Relaxed structures: I4/mmm Mn2Au(001) on F-43m GaN(100)

2 cells of Mn2Au(001) on 2 of GaN(100), with [110] along [001]; the film is strained by −3.8% and −3.8% in the plane and +4.2% along its normal. The learned potential PET-MAD placed the film on the substrate, for up to three pairs of terminations. DFT then relaxed up to 6 Å on each side of the interface, with the rest of the substrate held and the rest of the film rigid, and the same atoms of each slab alone.

The interface (6 Au, 18 Ga, 12 Mn and 18 N atoms), relaxed in r2SCAN+rVV10:
54
Lattice="3.1795 3.1795 0 -3.1795 3.1795 0 0 0 46.08" pbc="T T F"
N -0.064 1.591 6.619
Ga 0.005 0.264 7.83
Ga 0.005 2.916 7.835
N -1.59 3.185 8.937
N 1.591 3.177 8.938
Ga -1.572 4.77 10.075
Ga 1.573 4.77 10.07
N 0 1.59 11.178
N 0.001 4.77 11.192
Ga 0 0 12.312
Ga 0 3.179 12.312
N -1.59 3.18 13.436
N 1.59 3.18 13.436
Ga -1.59 1.59 14.56
Ga 1.59 1.59 14.56
N 0 1.59 15.684
N 0 4.769 15.684
Ga 0 0 16.809
Ga 0 3.179 16.809
N -1.59 3.18 17.933
N 1.59 3.18 17.933
Ga -1.59 1.59 19.057
Ga 1.59 1.59 19.057
N 0 1.59 20.181
N 0 4.769 20.181
Ga 0.005 3.179 21.297
Ga 3.169 3.18 21.304
N -1.587 3.179 22.407
N 1.58 3.18 22.436
Ga -1.594 1.614 23.544
Ga -1.595 4.746 23.544
N -0.006 1.559 24.664
N -0.007 4.799 24.665
Ga 0.29 3.178 25.686
Ga 2.886 3.179 25.892
N -0.625 3.171 27.367
Mn 1.367 1.554 27.767
Mn 1.372 4.781 27.766
Mn 2.913 3.167 29.197
Mn -0.215 3.168 29.265
Au 1.35 1.561 30.696
Au 1.351 4.774 30.696
Mn -0.23 3.168 32.192
Mn 2.934 3.167 32.194
Mn 1.351 1.578 33.54
Mn 1.351 4.757 33.54
Au -0.238 3.167 35.026
Au 2.941 3.167 35.026
Mn 1.351 1.578 36.512
Mn 1.351 4.757 36.512
Mn -0.238 3.167 37.944
Mn 2.941 3.167 37.944
Au 1.351 1.578 39.431
Au 1.351 4.757 39.431

The strained slab of I4/mmm Mn2Au(001) alone (6 Au and 12 Mn atoms), relaxed in r2SCAN+rVV10:
18
Lattice="3.1795 3.1795 0 -3.1795 3.1795 0 0 0 25.6" pbc="T T F"
Mn 1.242 1.567 6.972
Mn 1.242 4.747 6.972
Mn -0.347 3.157 8.342
Mn 2.832 3.157 8.342
Au 1.242 1.567 9.887
Au 1.243 4.747 9.887
Mn -0.347 3.157 11.396
Mn 2.832 3.157 11.396
Mn 1.242 1.568 12.773
Mn 1.243 4.747 12.773
Au -0.347 3.157 14.259
Au 2.832 3.157 14.259
Mn 1.242 1.568 15.745
Mn 1.243 4.747 15.745
Mn -0.347 3.157 17.178
Mn 2.832 3.157 17.178
Au 1.242 1.568 18.664
Au 1.243 4.747 18.664

The interface (6 Au, 18 Ga, 12 Mn and 18 N atoms), relaxed in r2SCAN+rVV10:
54
Lattice="3.1795 3.1795 0 -3.1795 3.1795 0 0 0 46.08" pbc="T T F"
Ga -1.588 4.769 6.953
N -0.079 1.592 7.515
N 0.078 4.771 7.521
Ga -0.001 0.003 8.648
Ga 0.001 3.18 8.648
N -1.589 3.177 9.776
N 1.59 3.185 9.777
Ga -1.589 1.591 10.898
Ga 1.59 1.591 10.897
N 0 1.59 12.017
N 0 4.769 12.017
Ga 0 0 13.141
Ga 0 3.179 13.141
N -1.59 3.18 14.265
N 1.59 3.18 14.265
Ga -1.59 1.59 15.389
Ga 1.59 1.59 15.389
N 0 1.59 16.513
N 0 4.769 16.513
Ga 0 0 17.637
Ga 0 3.179 17.637
N -1.59 3.18 18.761
N 1.59 3.18 18.761
Ga -1.59 1.59 19.886
Ga 1.59 1.59 19.886
N 0 1.589 21.005
N 0 4.77 21.005
Ga 0.014 3.179 22.125
Ga 3.167 3.179 22.125
N -1.591 3.18 23.218
N 1.591 3.179 23.269
Ga -1.58 1.638 24.373
Ga -1.58 4.721 24.373
N -0.004 1.597 25.495
N -0.004 4.762 25.495
Ga 0.6 3.179 26.367
Mn -0.581 1.315 27.383
Mn -0.581 5.045 27.383
Mn -2.069 3.179 28.764
Mn 0.905 3.179 28.89
Au -0.594 1.526 30.302
Au -0.594 4.833 30.302
Mn -2.145 3.179 31.8
Mn 0.965 3.18 31.795
Mn -0.589 1.589 33.147
Mn -0.589 4.769 33.147
Au -2.179 3.179 34.633
Au 1.001 3.179 34.633
Mn -0.589 1.589 36.119
Mn -0.589 4.769 36.119
Mn -2.179 3.179 37.551
Mn 1.001 3.179 37.551
Au -0.589 1.589 39.038
Au -0.589 4.769 39.038
